Relaxed point defects in Pd5Al3 (I4/mmm)

Each is one defect in a periodic cell, named by the atoms that it adds and removes. Nearby atoms may have rearranged, and its site needn't be the most stable one. Unless it was free, the lattice is the bulk crystal's, which may come from another functional.

One Pd vacancy (Al27Pd44), relaxed in r2SCAN:
71
Lattice="6.0363 6.0363 7.0861 6.0363 -6.0363 7.0861 24.145 0 14.1722" pbc="T T T"
Pd 2.007 0 1.666
Al 3.951 0 3.458
Pd 6.036 0 5.018
Al 8.171 -3.901 7.086
Pd 10.069 -2.004 7.086
Pd 6.036 -1.793 7.086
Al 8.044 0 7.086
Al 12.073 0 7.086
Pd 6.036 1.793 7.086
Pd 10.069 2.004 7.086
Al 8.171 3.901 7.086
Pd 10.073 -4.005 9.03
Pd 8.067 -2 9.03
Pd 12.073 -1.987 9.015
Pd 10.086 0 9.015
Pd 14.059 0 9.015
Pd 8.067 2 9.03
Pd 12.073 1.987 9.015
Pd 10.073 4.005 9.03
Al 12.073 -3.951 10.714
Al 10.096 -1.976 10.661
Al 14.049 -1.976 10.661
Al 16.023 0 10.714
Al 10.096 1.976 10.661
Al 14.049 1.976 10.661
Al 12.073 3.951 10.714
Al 12.073 0 10.846
Pd 18.109 0 12.104
Pd 14.103 -4.036 12.228
Pd 16.109 -2.031 12.228
Pd 16.109 2.031 12.228
Pd 14.103 4.036 12.228
Pd 12.073 -2.007 12.506
Pd 14.079 0 12.506
Pd 12.073 2.007 12.506
Pd 20.113 -4.033 14.172
Al 22.01 -2.135 14.172
Al 18.109 -2.008 14.172
Pd 16.316 0 14.172
Pd 19.902 0 14.172
Al 18.109 2.008 14.172
Al 22.01 2.135 14.172
Pd 20.113 4.033 14.172
Pd 24.145 -2.007 15.838
Pd 22.138 0 15.838
Pd 24.145 2.007 15.838
Pd 22.114 -4.036 16.117
Pd 20.109 -2.031 16.117
Pd 20.109 2.031 16.117
Pd 22.114 4.036 16.117
Pd 18.109 0 16.24
Al 24.145 0 17.498
Al 24.145 -3.951 17.63
Al 20.194 0 17.63
Al 24.145 3.951 17.63
Al 22.169 -1.976 17.683
Al 26.121 -1.976 17.683
Al 22.169 1.976 17.683
Al 26.121 1.976 17.683
Pd 26.145 -4.005 19.314
Pd 24.145 -1.987 19.329
Pd 28.15 -2 19.314
Pd 22.158 0 19.329
Pd 26.132 0 19.329
Pd 24.145 1.987 19.329
Pd 28.15 2 19.314
Pd 26.145 4.005 19.314
Al 28.174 0 21.258
Pd 30.181 0 23.326
Al 32.267 0 24.886
Pd 34.211 0 26.679

One Al vacancy (Al26Pd45), relaxed in r2SCAN:
71
Lattice="6.0363 6.0363 7.0861 6.0363 -6.0363 7.0861 24.145 0 14.1722" pbc="T T T"
Pd 1.965 0 1.975
Al 4.013 0 3.51
Pd 6.036 0 5.247
Al 8.032 -4.04 7.095
Pd 10.022 -2.051 7.092
Al 8.079 0 7.062
Pd 10.022 2.051 7.092
Al 8.032 4.04 7.095
Pd 10.051 -4.038 9.031
Pd 8.035 -2.021 9.031
Pd 12.073 -2.026 8.981
Pd 10.047 0 8.981
Pd 14.098 0 8.981
Pd 8.035 2.021 9.031
Pd 12.073 2.026 8.981
Pd 10.051 4.038 9.031
Al 10.055 -2.017 10.566
Al 14.09 -2.017 10.566
Al 12.073 0 10.615
Al 10.055 2.017 10.566
Al 14.09 2.017 10.566
Al 12.073 -4.056 10.666
Al 16.129 0 10.666
Al 12.073 4.056 10.666
Pd 14.081 -4.022 12.226
Pd 12.073 -2.004 12.205
Pd 16.094 -2.009 12.226
Pd 14.077 0 12.205
Pd 12.073 2.004 12.205
Pd 16.094 2.009 12.226
Pd 14.081 4.022 12.226
Pd 18.109 0 12.333
Al 18.109 -2.043 14.148
Al 18.109 2.043 14.148
Pd 20.16 -3.985 14.178
Al 22.149 -1.996 14.181
Pd 12.073 0 14.163
Pd 16.002 0 14.182
Pd 20.216 0 14.182
Al 22.149 1.996 14.181
Pd 20.16 3.985 14.178
Pd 18.109 0 16.032
Pd 22.147 -4.015 16.117
Pd 20.13 -1.998 16.117
Pd 24.145 -1.965 16.147
Pd 22.18 0 16.147
Pd 20.13 1.998 16.117
Pd 24.145 1.965 16.147
Pd 22.147 4.015 16.117
Al 24.145 -4.013 17.682
Al 20.132 0 17.682
Al 24.145 4.013 17.682
Al 22.196 -1.949 17.78
Al 26.094 -1.949 17.78
Al 22.196 1.949 17.78
Al 26.094 1.949 17.78
Pd 26.159 -4.027 19.312
Pd 28.172 -2.014 19.312
Pd 28.172 2.014 19.312
Pd 26.159 4.027 19.312
Pd 24.145 -2.01 19.386
Pd 22.135 0 19.386
Pd 26.155 0 19.386
Pd 24.145 2.01 19.386
Al 24.145 0 21.238
Al 28.138 0 21.235
Pd 30.181 -2.107 21.268
Pd 30.181 2.107 21.268
Pd 30.181 0 23.118
Al 32.161 0 24.838
Pd 34.213 0 26.377
